Relaxed structures: Fm-3m Au(111) on 4H SiC(11-20)

15 cells of Au(111) on 2 of SiC(11-20), with [31-4] along [0001]; the film is strained by +2.2% and −4.5% in the plane and +1.6% along its normal. The learned potential PET-MAD placed the film on the substrate, for up to three pairs of terminations. DFT then relaxed up to 6 Å on each side of the interface, with the rest of the substrate held and the rest of the film rigid, and the same atoms of each slab alone.

The interface (Au75C96Si96), relaxed in r2SCAN+rVV10:
267
Lattice="0 10.0628 0 -10.6485 0 0 0 0 43.2" pbc="T T F"
C -8.004 1.851 7.215
C -2.679 1.851 7.215
C -7.97 6.88 7.219
C -2.646 6.88 7.219
C -9.747 4.351 7.296
C -4.423 4.351 7.296
C -6.23 9.383 7.298
C -0.906 9.383 7.298
Si -7.798 0.123 7.456
Si -2.474 0.123 7.456
Si -9.568 2.62 7.484
Si -4.244 2.62 7.484
Si -8.181 5.153 7.46
Si -2.856 5.153 7.46
Si -6.407 7.652 7.486
Si -1.083 7.652 7.486
Si -7.104 2.509 8.706
Si -1.78 2.509 8.706
Si -5.347 5.022 8.731
Si -0.023 5.022 8.731
Si -8.872 7.544 8.706
Si -3.547 7.544 8.706
C -8.879 9.423 8.75
C -3.555 9.423 8.75
Si -10.631 10.053 8.733
Si -5.307 10.053 8.733
C -5.346 1.866 8.752
C -0.022 1.866 8.752
C -7.098 4.388 8.75
C -1.774 4.388 8.75
C -10.628 6.898 8.753
C -5.304 6.898 8.753
C -7.984 1.886 10.29
C -2.659 1.886 10.29
Si -9.764 2.518 10.321
Si -4.44 2.518 10.321
C -9.777 4.41 10.302
C -4.453 4.41 10.302
Si -8 5.029 10.317
Si -2.675 5.029 10.317
C -7.991 6.919 10.289
C -2.666 6.919 10.289
Si -6.21 7.549 10.321
Si -0.886 7.549 10.321
C -6.199 9.441 10.305
C -0.874 9.441 10.305
Si -7.976 10.06 10.317
Si -2.652 10.06 10.317
C -5.327 1.882 11.841
C -0.003 1.882 11.841
Si -7.102 2.513 11.835
Si -1.778 2.513 11.835
C -7.101 4.406 11.838
C -1.777 4.406 11.838
Si -5.327 5.027 11.841
Si -0.003 5.027 11.841
C -10.647 6.913 11.841
C -5.323 6.913 11.841
Si -8.872 7.545 11.835
Si -3.548 7.545 11.835
C -8.872 9.437 11.839
C -3.548 9.437 11.839
Si -10.646 10.059 11.841
Si -5.322 10.059 11.841
C -7.986 1.884 13.376
C -2.662 1.884 13.376
Si -9.761 2.515 13.376
Si -4.437 2.515 13.376
C -9.761 4.407 13.376
C -4.437 4.407 13.376
Si -7.986 5.03 13.376
Si -2.662 5.03 13.376
C -7.986 6.916 13.376
C -2.662 6.916 13.376
Si -6.212 7.546 13.376
Si -0.887 7.546 13.376
C -6.212 9.438 13.376
C -0.887 9.438 13.376
Si -7.986 10.062 13.376
Si -2.662 10.062 13.376
C -5.324 1.884 14.912
C 0 1.884 14.912
Si -7.099 2.515 14.912
Si -1.775 2.515 14.912
C -7.099 4.407 14.912
C -1.775 4.407 14.912
Si -5.324 5.03 14.912
Si 0 5.03 14.912
C -5.324 6.916 14.912
C 0 6.916 14.912
Si -8.874 7.546 14.912
Si -3.549 7.546 14.912
C -8.874 9.438 14.912
C -3.549 9.438 14.912
Si -5.324 10.062 14.912
Si 0 10.062 14.912
C -7.986 1.884 16.449
C -2.662 1.884 16.449
Si -9.761 2.515 16.449
Si -4.437 2.515 16.449
C -9.761 4.407 16.449
C -4.437 4.407 16.449
Si -7.986 5.03 16.449
Si -2.662 5.03 16.449
C -7.986 6.916 16.449
C -2.662 6.916 16.449
Si -6.212 7.546 16.449
Si -0.887 7.546 16.449
C -6.212 9.438 16.449
C -0.887 9.438 16.449
Si -7.986 10.062 16.449
Si -2.662 10.062 16.449
C -5.324 1.884 17.986
C 0 1.884 17.986
Si -7.099 2.515 17.986
Si -1.775 2.515 17.986
C -7.099 4.407 17.986
C -1.775 4.407 17.986
Si -5.324 5.03 17.986
Si 0 5.03 17.986
C -5.324 6.916 17.986
C 0 6.916 17.986
Si -8.874 7.546 17.986
Si -3.549 7.546 17.986
C -8.874 9.438 17.986
C -3.549 9.438 17.986
Si -5.324 10.062 17.986
Si 0 10.062 17.986
Si -7.986 0.001 19.524
C -7.985 1.886 19.527
C -2.66 1.884 19.522
Si -9.759 2.513 19.527
Si -4.435 2.516 19.519
C -9.759 4.404 19.524
C -4.436 4.41 19.522
Si -7.986 5.03 19.525
Si -2.661 5.028 19.526
C -7.989 6.916 19.528
C -2.665 6.913 19.526
Si -6.216 7.55 19.524
Si -0.889 7.545 19.523
C -6.212 9.44 19.531
C -0.887 9.437 19.527
Si -2.662 10.061 19.524
C -5.322 1.887 21.049
Si -5.319 0.004 21.071
C -10.64 1.881 21.069
Si -7.093 2.523 21.062
Si -1.762 2.512 21.057
C -7.097 4.412 21.061
C -1.768 4.401 21.058
Si -5.327 5.041 21.057
Si 0 5.026 21.06
C -5.341 6.926 21.066
C -0.005 6.912 21.056
Si -3.565 7.545 21.058
Si -8.884 7.553 21.062
C -8.869 9.441 21.06
C -3.55 9.432 21.059
Si -10.643 10.061 21.065
Si -7.973 0.01 22.605
C -7.985 1.879 22.605
C -2.674 1.856 22.572
Si -9.738 2.515 22.618
Si -4.411 2.531 22.57
C -9.732 4.386 22.586
C -4.404 4.404 22.566
Si -7.995 5.048 22.604
Si -2.655 5.014 22.612
C -7.997 6.915 22.612
C -2.66 6.884 22.592
Si -0.919 7.539 22.59
Si -6.238 7.562 22.617
C -0.906 9.411 22.596
C -6.217 9.452 22.63
Si -2.652 10.052 22.603
C -1.703 4.302 24.023
C -7.047 4.392 24.023
C -0.035 6.853 24.05
Si -3.626 7.553 24.026
C -8.912 9.392 24.028
C -3.611 9.364 24.014
Si -10.605 0.005 24.073
Si -5.258 0.075 24.113
C -0.025 1.826 24.061
C -5.314 1.933 24.063
Si -1.733 2.479 24.057
Si -7.035 2.567 24.059
Si -5.329 5.009 24.084
Si -0.021 5.019 24.075
C -5.319 6.865 24.072
Si -8.986 7.573 24.055
Au -4.614 3.274 25.76
Au -6.164 7.754 25.885
Au -1.103 6.957 25.991
Au -8.152 9.8 26.05
Au -2.55 1.489 26.175
Au -10.334 2.061 26.216
Au -1.967 4.247 26.239
Au -7.041 5.019 26.18
Au -3.176 8.866 26.189
Au -9.793 4.657 26.283
Au -3.946 6.067 26.309
Au -7.59 2.35 26.372
Au -8.856 7.204 26.44
Au -0.43 9.532 26.352
Au -5.459 0.404 26.504
Au -5.284 4.8 28.502
Au -3.208 2.871 28.593
Au -4.596 7.57 28.631
Au -1.756 8.169 28.588
Au -3.816 0.171 28.713
Au -1.059 0.834 28.719
Au -8.901 1.447 28.677
Au -5.993 2.128 28.716
Au -0.354 3.486 28.652
Au -8.139 4.123 28.689
Au -2.444 5.519 28.702
Au -10.275 6.172 28.706
Au -7.312 6.761 28.686
Au -9.582 8.836 28.702
Au -6.818 9.463 28.669
Au -10.09 0.386 31.072
Au -7.25 1.056 31.072
Au -4.411 1.727 31.072
Au -1.571 2.398 31.072
Au -9.38 3.069 31.072
Au -6.54 3.74 31.072
Au -3.701 4.411 31.072
Au -0.861 5.082 31.072
Au -8.67 5.753 31.072
Au -5.83 6.423 31.072
Au -2.991 7.094 31.072
Au -0.151 7.765 31.072
Au -7.96 8.436 31.072
Au -5.121 9.107 31.072
Au -2.281 9.778 31.072
Au -5.602 0.605 33.483
Au -2.763 1.276 33.483
Au -10.571 1.947 33.483
Au -7.732 2.618 33.483
Au -4.892 3.289 33.483
Au -2.053 3.96 33.483
Au -9.861 4.63 33.483
Au -7.022 5.301 33.483
Au -4.182 5.972 33.483
Au -1.343 6.643 33.483
Au -9.152 7.314 33.483
Au -6.312 7.985 33.483
Au -3.472 8.655 33.483
Au -0.633 9.326 33.483
Au -8.442 9.997 33.483
Au -3.96 0.161 35.959
Au -1.12 0.832 35.959
Au -8.929 1.502 35.959
Au -6.089 2.173 35.959
Au -3.25 2.844 35.959
Au -0.41 3.515 35.959
Au -8.219 4.186 35.959
Au -5.38 4.857 35.959
Au -2.54 5.528 35.959
Au -10.349 6.198 35.959
Au -7.509 6.869 35.959
Au -4.67 7.54 35.959
Au -1.83 8.211 35.959
Au -9.639 8.882 35.959
Au -6.799 9.553 35.959

The strained slab of Fm-3m Au(111) alone (Au75), relaxed in r2SCAN+rVV10:
75
Lattice="0 10.0628 0 -10.6485 0 0 0 0 23.04" pbc="T T F"
Au -5.453 0.53 6.718
Au -2.613 1.201 6.718
Au -10.423 1.872 6.718
Au -7.584 2.543 6.718
Au -4.744 3.214 6.718
Au -1.905 3.885 6.718
Au -9.714 4.556 6.718
Au -6.873 5.226 6.718
Au -4.034 5.897 6.717
Au -1.194 6.568 6.717
Au -9.002 7.239 6.718
Au -6.162 7.909 6.718
Au -3.322 8.58 6.718
Au -0.483 9.251 6.718
Au -8.292 9.922 6.718
Au -3.861 0.11 9.147
Au -1.021 0.781 9.147
Au -8.83 1.452 9.147
Au -5.991 2.123 9.147
Au -3.151 2.793 9.147
Au -0.312 3.464 9.147
Au -8.121 4.135 9.147
Au -5.281 4.806 9.147
Au -2.441 5.477 9.147
Au -10.25 6.148 9.147
Au -7.41 6.819 9.147
Au -4.57 7.489 9.147
Au -1.731 8.16 9.147
Au -9.54 8.831 9.147
Au -6.7 9.502 9.147
Au -10.051 0.367 11.521
Au -7.211 1.038 11.521
Au -4.372 1.709 11.521
Au -1.532 2.38 11.521
Au -9.341 3.051 11.521
Au -6.501 3.722 11.521
Au -3.662 4.393 11.521
Au -0.822 5.063 11.521
Au -8.631 5.734 11.521
Au -5.791 6.405 11.521
Au -2.952 7.076 11.521
Au -0.112 7.747 11.521
Au -7.921 8.418 11.521
Au -5.082 9.088 11.521
Au -2.242 9.759 11.521
Au -5.563 0.587 13.933
Au -2.723 1.258 13.933
Au -10.532 1.929 13.933
Au -7.693 2.6 13.933
Au -4.853 3.271 13.933
Au -2.014 3.941 13.933
Au -9.822 4.612 13.933
Au -6.983 5.283 13.933
Au -4.143 5.954 13.933
Au -1.304 6.625 13.933
Au -9.113 7.296 13.933
Au -6.273 7.967 13.933
Au -3.433 8.637 13.933
Au -0.594 9.308 13.933
Au -8.403 9.979 13.933
Au -3.921 0.142 16.409
Au -1.081 0.813 16.409
Au -8.89 1.484 16.409
Au -6.05 2.155 16.409
Au -3.211 2.826 16.409
Au -0.371 3.497 16.409
Au -8.18 4.168 16.409
Au -5.34 4.838 16.409
Au -2.501 5.509 16.409
Au -10.31 6.18 16.409
Au -7.47 6.851 16.409
Au -4.63 7.522 16.409
Au -1.791 8.193 16.409
Au -9.6 8.864 16.409
Au -6.76 9.534 16.409
